Relaxed crystal structures

PbSn3O8 (P3221), relaxed in r2SCAN:
{"group": "P3_221", "cell": {"a": 10.446, "c": 6.305}, "sites": [["Pb", "3a", 0.2233, 0, "2/3"], ["Sn", "3a", 0.7136, 0, "2/3"], ["Sn", "6c", 0.2074, 0.5029, 0.6906], ["O", "6c", 0.0167, 0.8288, 0.5878], ["O", "6c", 0.0126, 0.3424, 0.605], ["O", "6c", 0.1686, 0.6895, 0.2671], ["O", "6c", 0.1955, 0.6766, 0.7699]]}

PbSi3O8 (P3221), relaxed in r2SCAN:
{"group": "P3_221", "cell": {"a": 10.145, "c": 5.641}, "sites": [["Pb", "3a", 0.242, 0, "2/3"], ["Si", "3a", 0.7237, 0, "2/3"], ["Si", "6c", 0.2309, 0.5088, 0.7215], ["O", "6c", 0.0325, 0.8294, 0.5669], ["O", "6c", 0.0658, 0.3895, 0.6121], ["O", "6c", 0.1489, 0.7117, 0.2633], ["O", "6c", 0.2171, 0.646, 0.8414]]}
